Relaxed surfaces of MnSiN2 (Pna21)

Miller indices refer to the conventional cell with roughly a = 5.3 Å, b = 6.5 Å, c = 5.1 Å. A slab's termination, or an adsorbate's site, needn't be the most stable one. Unless it was free, the lattice is the bulk crystal's, which may come from another functional.

A (100) slab with H added as an adsorbate (1 H, 8 Mn, 16 N and 8 Si atoms, net moment 1 μB), relaxed in r2SCAN with the first 20 atoms held:
33
Lattice="5.0743 0 0 0 6.445 0 0 0 23.2954" pbc="T T F"
N 4.573 2.239 5.946
Mn 2.655 2.46 6.083
N 4.291 5.827 6.251
Si 2.673 5.726 6.515
N 1.74 0.656 6.678
Mn 0.002 3.958 6.731
Si 5.055 0.855 6.765
N 2.06 4.246 7.068
N 4.657 0.972 8.517
Mn 2.562 0.818 8.759
N 4.281 3.795 8.82
Si 2.561 3.996 8.759
Si 0.008 2.392 9.433
N 1.744 2.603 9.36
Mn 0.004 5.613 9.466
N 2.098 5.411 9.673
N 4.635 2.188 11.123
Mn 2.542 2.39 11.329
Si 2.545 5.614 11.362
N 4.281 5.825 11.435
Si 0.023 0.775 12.042
N 1.756 0.558 12.067
Mn 5.067 4.04 12.052
N 2.1 4.179 12.245
N 4.489 1.061 13.661
Si 2.401 4.041 13.996
N 4.155 3.894 14.184
Mn 2.533 0.622 14.254
Si 0.017 2.506 14.289
N 1.651 2.562 14.496
N 1.757 5.428 14.724
Mn 4.92 5.757 14.806
H 3.322 0.511 15.685

A (100) slab with H added as an adsorbate (1 H, 8 Mn, 16 N and 8 Si atoms, net moment 1 μB), relaxed in r2SCAN with the first 20 atoms held:
33
Lattice="5.0743 0 0 0 6.445 0 0 0 23.2954" pbc="T T F"
N 4.573 2.239 5.946
Mn 2.655 2.46 6.083
N 4.291 5.827 6.251
Si 2.673 5.726 6.515
N 1.74 0.656 6.678
Mn 0.002 3.958 6.731
Si 5.055 0.855 6.765
N 2.06 4.246 7.068
N 4.657 0.972 8.517
Mn 2.562 0.818 8.759
N 4.281 3.795 8.82
Si 2.561 3.996 8.759
Si 0.008 2.392 9.433
N 1.744 2.603 9.36
Mn 0.004 5.613 9.466
N 2.098 5.411 9.673
N 4.635 2.188 11.123
Mn 2.542 2.39 11.329
Si 2.545 5.614 11.362
N 4.281 5.825 11.435
N 1.763 0.617 11.853
Si 0.072 0.763 11.986
Mn 5.035 3.956 11.976
N 2.057 4.253 12.309
Mn 1.708 1.128 14.105
Si 1.847 4.366 14.069
Si 4.379 2.964 14.216
Mn 4.424 6.288 14.274
N 3.517 1.526 14.412
N 0.975 2.937 14.491
N 1.135 5.799 14.574
N 3.47 4.364 14.814
H 3.362 4.387 15.83

A (100) slab with H added as an adsorbate (1 H, 8 Mn, 16 N and 8 Si atoms, net moment 0.9 μB), relaxed in r2SCAN with the first 20 atoms held:
33
Lattice="5.0743 0 0 0 6.445 0 0 0 23.2954" pbc="T T F"
N 4.573 2.239 5.946
Mn 2.655 2.46 6.083
N 4.291 5.827 6.251
Si 2.673 5.726 6.515
N 1.74 0.656 6.678
Mn 0.002 3.958 6.731
Si 5.055 0.855 6.765
N 2.06 4.246 7.068
N 4.657 0.972 8.517
Mn 2.562 0.818 8.759
N 4.281 3.795 8.82
Si 2.561 3.996 8.759
Si 0.008 2.392 9.433
N 1.744 2.603 9.36
Mn 0.004 5.613 9.466
N 2.098 5.411 9.673
N 4.635 2.188 11.123
Mn 2.542 2.39 11.329
Si 2.545 5.614 11.362
N 4.281 5.825 11.435
N 1.732 0.565 12.048
Si 5.052 0.789 12.077
Mn 0.015 4.005 12.105
N 2.118 4.184 12.231
N 4.547 1.011 13.746
Mn 2.41 0.777 13.977
Si 2.542 4.026 13.951
N 4.285 3.845 14.078
N 1.735 2.584 14.451
Si 0.026 2.423 14.647
Mn 0.054 5.642 14.624
N 2.065 5.517 14.665
H 4.75 2.136 16.065

A (100) slab (8 Mn, 16 N and 8 Si atoms), relaxed in HSE06+D4 with the first 20 atoms held:
32
Lattice="5.0743 0 0 0 6.445 0 0 0 23.2954" pbc="T T F"
N 4.573 2.239 5.946
Mn 2.655 2.46 6.083
N 4.291 5.827 6.251
Si 2.673 5.726 6.515
N 1.74 0.656 6.678
Mn 0.002 3.958 6.731
Si 5.055 0.855 6.765
N 2.06 4.246 7.068
N 4.657 0.972 8.517
Mn 2.562 0.818 8.759
N 4.281 3.795 8.82
Si 2.561 3.996 8.759
Si 0.008 2.392 9.433
N 1.744 2.603 9.36
Mn 0.004 5.613 9.466
N 2.098 5.411 9.673
N 4.635 2.188 11.123
Mn 2.542 2.39 11.329
Si 2.545 5.614 11.362
N 4.281 5.825 11.435
N 1.739 0.571 11.951
Si 0.025 0.77 12.023
Mn 0.022 4.044 12.014
N 2.122 4.198 12.263
N 4.615 1.012 13.716
Mn 2.538 0.747 14.02
Si 2.518 4.083 14.005
N 4.273 3.857 14.084
Si 0.137 2.496 14.248
N 1.747 2.61 14.507
Mn 0.112 5.651 14.712
N 2.056 5.461 14.833

A (100) slab with H added as an adsorbate (1 H, 8 Mn, 16 N and 8 Si atoms, net moment 1 μB), relaxed in HSE06+D4 with the first 20 atoms held:
33
Lattice="5.0743 0 0 0 6.445 0 0 0 23.2954" pbc="T T F"
N 4.573 2.239 5.946
Mn 2.655 2.46 6.083
N 4.291 5.827 6.251
Si 2.673 5.726 6.515
N 1.74 0.656 6.678
Mn 0.002 3.958 6.731
Si 5.055 0.855 6.765
N 2.06 4.246 7.068
N 4.657 0.972 8.517
Mn 2.562 0.818 8.759
N 4.281 3.795 8.82
Si 2.561 3.996 8.759
Si 0.008 2.392 9.433
N 1.744 2.603 9.36
Mn 0.004 5.613 9.466
N 2.098 5.411 9.673
N 4.635 2.188 11.123
Mn 2.542 2.39 11.329
Si 2.545 5.614 11.362
N 4.281 5.825 11.435
N 1.727 0.559 12.044
Si 5.048 0.788 12.066
Mn 0.012 4.003 12.086
N 2.12 4.189 12.214
N 4.543 1.01 13.728
Mn 2.403 0.779 13.947
Si 2.54 4.028 13.92
N 4.275 3.837 14.058
N 1.727 2.588 14.405
Si 0.023 2.423 14.612
N 2.083 5.531 14.629
Mn 0.026 5.634 14.621
H 4.765 2.132 16.038
